Relaxed point defects in Zn2Ta2O7 (C2/m)

Each is one defect in a periodic cell, named by the atoms that it adds and removes. Nearby atoms may have rearranged, and its site needn't be the most stable one. Unless it was free, the lattice is the bulk crystal's, which may come from another functional.

One interstitial Ta atom (O42Ta13Zn12, charge +5), loosely relaxed in r2SCAN:
67
Lattice="-1.3099 8.5003 5.1666 -1.3099 -8.5003 5.1666 10.0935 4.2502 0.0145" pbc="T T T"
Zn 3.095 1.626 0.212
Zn 6.429 2.406 0.513
O 4.523 2.637 1.087
O 1.24 1.509 1.156
O 3.286 -0.101 1.388
O 6.713 4.157 1.455
Ta 4.496 4.313 1.939
Ta 1.065 -0.099 2.098
O 2.653 4.393 2.267
O 5.99 0.214 2.557
O -0.676 0.143 2.784
Ta 0.806 -4.227 3.042
Ta 4.173 -0.191 3.074
Ta 0.933 4.325 3.074
Ta 7.579 4.356 3.196
O 4.489 -2.014 3.494
O 2.156 -0.336 3.687
O 5.376 4.164 3.668
O 8.688 0.019 3.766
O 4.614 6.814 3.802
O 8.846 8.461 3.795
O 0.941 5.905 3.961
O 0.856 -5.707 4.128
O 0.649 -2.676 4.054
O 7.563 2.705 4.085
O 1.153 2.856 4.145
O 4.096 1.239 4.326
O 7.478 5.759 4.423
O 7.501 -2.614 4.473
Zn 5.652 2.384 4.627
Zn -1.127 -2.528 5.019
Zn -1.122 2.601 5.117
Zn 8.45 10.113 5.128
Zn -1.092 -5.799 5.16
Zn 5.432 -2.781 5.205
Zn 1.864 -1.645 5.25
Zn 5.435 5.675 5.158
Zn 1.919 6.95 5.167
Zn 2.282 1.717 5.254
O 3.35 -2.761 5.918
O 3.393 5.886 5.929
O 6.631 9.732 5.995
O 0.114 1.572 6.204
O -0.419 6.931 6.176
O -0.104 -1.431 6.284
O 6.179 1.572 6.355
O -1.481 -4.221 6.523
O 2.206 -0.029 6.598
O 3.257 2.905 6.643
O -1.539 3.948 6.613
O 5.453 4.089 6.641
O 6.267 -1.755 6.673
O 6.315 6.469 6.923
Ta 6.704 -0.109 7.228
Ta -0.015 0.11 7.283
Ta 3.091 4.773 7.349
Ta 6.505 8.331 7.282
O 1.25 4.576 7.568
Ta 4.839 2.359 7.728
O 4.873 0.32 7.897
O -1.754 0.369 7.99
Ta 6.482 4.801 8.177
Ta 2.954 -0.047 8.337
O 6.38 2.843 8.824
O 4.308 4.194 8.773
O 1.032 0.123 9
O 3.378 1.746 9.055

One interstitial Ta atom (O42Ta13Zn12, charge +4, atomic moments summing to 0.8 μB), loosely relaxed in r2SCAN:
67
Lattice="-1.3099 8.5003 5.1666 -1.3099 -8.5003 5.1666 10.0935 4.2502 0.0145" pbc="T T T"
Zn 3.113 1.615 0.2
Zn 6.432 2.416 0.461
O 1.251 1.496 1.143
O 4.531 2.644 1.08
O 3.292 -0.111 1.391
O 6.714 4.159 1.464
Ta 4.509 4.313 1.943
Ta 1.077 -0.107 2.094
O 2.661 4.39 2.257
O 5.993 0.253 2.533
O -0.673 0.129 2.779
Ta 0.831 -4.211 3.047
Ta 4.196 -0.191 3.082
Ta 0.94 4.338 3.063
Ta 7.581 4.355 3.204
O 4.537 -1.987 3.535
O 2.161 -0.343 3.68
O 5.38 4.166 3.679
O 8.679 0.015 3.761
O 4.588 6.786 3.781
O 8.862 8.472 3.811
O 0.958 5.918 3.952
O 0.861 -5.695 4.139
O 0.626 -2.66 4.063
O 7.551 2.718 4.111
O 1.163 2.864 4.117
O 4.098 1.234 4.339
O 7.49 5.769 4.418
O 7.507 -2.618 4.481
Zn 5.628 2.407 4.694
Zn -1.149 -2.55 5.025
Zn -1.084 -5.806 5.147
Zn -1.114 2.609 5.135
Zn 8.44 10.132 5.117
Zn 5.459 -2.772 5.207
Zn 1.859 -1.65 5.241
Zn 5.42 5.699 5.17
Zn 1.945 6.944 5.17
Zn 2.262 1.72 5.264
O 3.344 -2.763 5.921
O 3.398 5.882 5.933
O 6.632 9.743 5.971
O 0.163 1.564 6.158
O -0.419 6.919 6.182
O -0.131 -1.439 6.286
O 6.226 1.554 6.371
O -1.476 -4.246 6.528
O 2.207 -0.054 6.576
O 3.202 2.889 6.634
O -1.516 3.966 6.614
O 6.263 -1.75 6.683
O 5.379 4.088 6.65
O 6.297 6.501 6.883
Ta 6.701 -0.103 7.251
Ta -0.041 0.116 7.266
Ta 6.509 8.337 7.266
Ta 3.149 4.737 7.35
O 1.278 4.608 7.654
Ta 4.808 2.352 7.753
O 4.868 0.309 7.932
O -1.771 0.446 7.887
Ta 6.44 4.771 8.189
Ta 2.935 -0.068 8.314
O 6.439 2.859 8.803
O 4.308 4.125 8.839
O 1.006 0.108 8.984
O 3.284 1.713 9.042
